Relaxed structures: Cmc21 WP2(010) on Pm-3m LuPd(110)

6 cells of WP2(010) on 6 of LuPd(110), with [100] along [1-10]; the film is strained by +2.4% and +0.9% in the plane and −0.7% along its normal. The learned potential PET-MAD placed the film on the substrate, for up to three pairs of terminations. DFT then relaxed up to 6 Å on each side of the interface, with the rest of the substrate held and the rest of the film rigid, and the same atoms of each slab alone.

The interface (30 Lu, 72 P, 30 Pd and 36 W atoms), relaxed in r2SCAN+rVV10:
168
Lattice="0 9.6039 0 -10.1865 0 0 0 0 40.32" pbc="T T F"
Lu -6.793 4.789 6.649
Lu -3.398 4.789 6.649
Lu -0.002 4.789 6.649
Lu -6.793 9.591 6.649
Lu -3.398 9.591 6.649
Lu -0.002 9.591 6.649
Pd -8.49 2.385 6.912
Pd -5.094 2.385 6.912
Pd -1.699 2.385 6.912
Pd -8.49 7.187 6.912
Pd -5.094 7.187 6.912
Pd -1.699 7.187 6.912
Pd -8.489 4.794 8.988
Pd -5.093 4.794 8.988
Pd -1.698 4.794 8.988
Pd -8.489 9.596 8.988
Pd -5.093 9.596 8.988
Pd -1.698 9.596 8.988
Lu -6.792 2.394 9.132
Lu -3.397 2.394 9.132
Lu -0.001 2.394 9.132
Lu -6.792 7.196 9.132
Lu -3.397 7.196 9.132
Lu -0.001 7.196 9.132
Lu -6.791 0 11.484
Lu -3.396 0 11.484
Lu 0 0 11.484
Pd -8.489 2.401 11.484
Pd -5.093 2.401 11.484
Pd -1.698 2.401 11.484
Lu -6.791 4.802 11.484
Lu -3.396 4.802 11.484
Lu 0 4.802 11.484
Pd -8.489 7.203 11.484
Pd -5.093 7.203 11.484
Pd -1.698 7.203 11.484
Lu -10.12 2.404 13.67
Lu -6.729 2.403 13.76
Lu -3.391 2.404 13.774
Pd -1.787 4.832 13.888
Lu -10.178 7.205 13.871
Pd -1.785 9.582 13.884
Pd -8.379 4.814 13.973
Lu -6.769 7.206 13.985
Pd -8.379 9.598 13.975
Lu -3.414 7.206 14.057
Pd -5.047 4.836 14.16
Pd -5.047 9.576 14.164
Pd -1.612 2.406 15.806
Pd -8.443 2.407 15.895
Pd -5.031 2.404 15.914
Lu -0.002 0.194 16.139
Lu -0.001 4.618 16.141
Pd -1.554 7.21 16.131
Pd -8.552 7.207 16.218
Pd -5.221 7.211 16.344
Lu -6.782 0.057 16.593
Lu -3.158 0.233 16.596
Lu -3.158 4.576 16.604
Lu -6.779 4.756 16.591
P -9.49 2.41 18.066
P -4.467 2.41 18.205
P -9.339 5.743 18.258
P -4.646 5.76 18.267
P -9.338 8.684 18.26
P -4.646 8.667 18.269
W -0.738 0.77 19.322
W -0.738 4.051 19.322
P -2.648 5.571 19.446
W -0.723 7.213 19.384
P -2.648 8.853 19.446
W -5.845 0.809 19.506
P -7.764 2.411 19.459
P -2.639 2.411 19.485
W -5.845 4.013 19.505
P -7.716 5.568 19.609
W -5.887 7.213 19.613
P -7.715 8.857 19.61
P -0.097 2.412 21.086
P -0.111 5.604 21.136
P -0.111 8.823 21.136
P -5.142 2.412 21.225
P -5.16 5.568 21.253
W -3.262 7.215 21.348
P -5.159 8.86 21.254
W -8.354 0.832 21.379
W -3.234 0.812 21.365
W -8.354 3.992 21.378
W -3.234 4.013 21.365
W -8.371 7.214 21.425
P -1.703 2.41 22.55
P -6.82 2.41 22.583
P -6.845 5.606 22.61
P -1.732 5.617 22.562
P -6.845 8.817 22.61
P -1.732 8.808 22.563
P -9.348 0.829 23.704
P -4.255 0.829 23.704
P -9.348 4.03 23.704
P -4.255 4.03 23.704
P -9.348 7.231 23.704
P -4.255 7.231 23.704
W -5.782 2.398 24.863
W -0.689 2.398 24.863
W -5.782 5.6 24.863
W -0.689 5.6 24.863
W -5.782 8.801 24.863
W -0.689 8.801 24.863
P -7.714 0.786 25.135
P -2.621 0.786 25.135
P -7.714 3.988 25.135
P -2.621 3.988 25.135
P -7.714 7.189 25.135
P -2.621 7.189 25.135
P -5.169 0.789 26.669
P -0.076 0.789 26.669
P -5.169 3.991 26.669
P -0.076 3.991 26.669
P -5.169 7.192 26.669
P -0.076 7.192 26.669
W -8.332 2.4 26.939
W -3.238 2.4 26.939
W -8.332 5.601 26.939
W -3.238 5.601 26.939
W -8.332 8.802 26.939
W -3.238 8.802 26.939
P -6.805 0.835 28.101
P -1.712 0.835 28.101
P -6.805 4.037 28.101
P -1.712 4.037 28.101
P -6.805 7.238 28.101
P -1.712 7.238 28.101
P -9.376 2.413 29.237
P -4.283 2.413 29.237
P -9.376 5.615 29.237
P -4.283 5.615 29.237
P -9.376 8.816 29.237
P -4.283 8.816 29.237
W -5.792 0.818 30.43
W -0.699 0.818 30.43
W -5.792 4.02 30.43
W -0.699 4.02 30.43
W -5.792 7.221 30.43
W -0.699 7.221 30.43
P -7.705 2.417 30.601
P -2.612 2.417 30.601
P -7.705 5.618 30.601
P -2.612 5.618 30.601
P -7.705 8.819 30.601
P -2.612 8.819 30.601
W -8.324 0.817 32.309
W -3.231 0.817 32.309
P -5.194 2.415 32.346
P -0.101 2.415 32.346
W -8.324 4.019 32.309
W -3.231 4.019 32.309
P -5.194 5.616 32.346
P -0.101 5.616 32.346
W -8.324 7.22 32.309
W -3.231 7.22 32.309
P -5.194 8.818 32.346
P -0.101 8.818 32.346
P -7 2.416 33.665
P -1.907 2.416 33.665
P -7 5.617 33.665
P -1.907 5.617 33.665
P -7 8.818 33.665
P -1.907 8.818 33.665

The strained slab of Cmc21 WP2(010) alone (72 P and 36 W atoms), relaxed in r2SCAN+rVV10:
108
Lattice="0 9.6039 0 -10.1865 0 0 0 0 28.8" pbc="T T F"
P -9.461 2.412 6.648
P -4.368 2.412 6.647
P -9.461 5.614 6.648
P -4.368 5.614 6.648
P -9.461 8.815 6.647
P -4.368 8.815 6.647
W -5.736 0.812 7.938
W -0.643 0.812 7.938
W -5.736 4.013 7.938
W -0.643 4.013 7.938
W -5.736 7.215 7.938
W -0.643 7.215 7.938
P -7.708 2.412 8.042
P -2.615 2.412 8.042
P -7.708 5.613 8.042
P -2.615 5.613 8.042
P -7.708 8.815 8.042
P -2.615 8.815 8.042
P -5.159 2.413 9.682
P -0.066 2.413 9.682
P -5.159 5.614 9.682
P -0.066 5.614 9.682
P -5.159 8.816 9.682
P -0.066 8.816 9.682
W -8.316 0.813 9.879
W -3.222 0.813 9.879
W -8.316 4.014 9.879
W -3.223 4.014 9.879
W -8.316 7.215 9.879
W -3.223 7.215 9.879
P -6.795 2.411 11.087
P -1.702 2.411 11.087
P -6.795 5.612 11.087
P -1.702 5.612 11.087
P -6.795 8.813 11.087
P -1.702 8.813 11.087
P -9.312 0.832 12.204
P -4.218 0.832 12.204
P -9.312 4.033 12.204
P -4.218 4.033 12.204
P -9.312 7.234 12.204
P -4.218 7.234 12.204
W -5.746 2.402 13.363
W -0.652 2.402 13.363
W -5.746 5.603 13.363
W -0.652 5.603 13.363
W -5.746 8.804 13.363
W -0.652 8.804 13.363
P -7.678 0.789 13.635
P -2.585 0.789 13.635
P -7.678 3.991 13.635
P -2.585 3.991 13.635
P -7.678 7.192 13.635
P -2.585 7.192 13.635
P -5.133 0.792 15.169
P -0.04 0.792 15.169
P -5.133 3.994 15.169
P -0.04 3.994 15.169
P -5.133 7.195 15.169
P -0.04 7.195 15.169
W -8.295 2.403 15.439
W -3.202 2.403 15.439
W -8.295 5.604 15.439
W -3.202 5.604 15.439
W -8.295 8.805 15.439
W -3.202 8.805 15.439
P -6.769 0.839 16.601
P -1.676 0.839 16.601
P -6.769 4.04 16.601
P -1.676 4.04 16.601
P -6.769 7.241 16.601
P -1.676 7.241 16.601
P -9.34 2.416 17.737
P -4.247 2.416 17.737
P -9.34 5.618 17.737
P -4.247 5.618 17.737
P -9.34 8.819 17.737
P -4.247 8.819 17.737
W -5.756 0.821 18.93
W -0.663 0.821 18.93
W -5.756 4.023 18.93
W -0.663 4.023 18.93
W -5.756 7.224 18.93
W -0.663 7.224 18.93
P -7.669 2.42 19.101
P -2.576 2.42 19.101
P -7.669 5.621 19.101
P -2.576 5.621 19.101
P -7.669 8.822 19.101
P -2.576 8.822 19.101
W -8.288 0.82 20.809
W -3.195 0.82 20.809
P -5.158 2.418 20.846
P -0.065 2.418 20.846
W -8.288 4.022 20.809
W -3.195 4.022 20.809
P -5.158 5.619 20.846
P -0.065 5.619 20.846
W -8.288 7.223 20.809
W -3.195 7.223 20.809
P -5.158 8.821 20.846
P -0.065 8.821 20.846
P -6.964 2.419 22.165
P -1.871 2.419 22.165
P -6.964 5.62 22.165
P -1.871 5.62 22.165
P -6.964 8.821 22.165
P -1.871 8.821 22.165
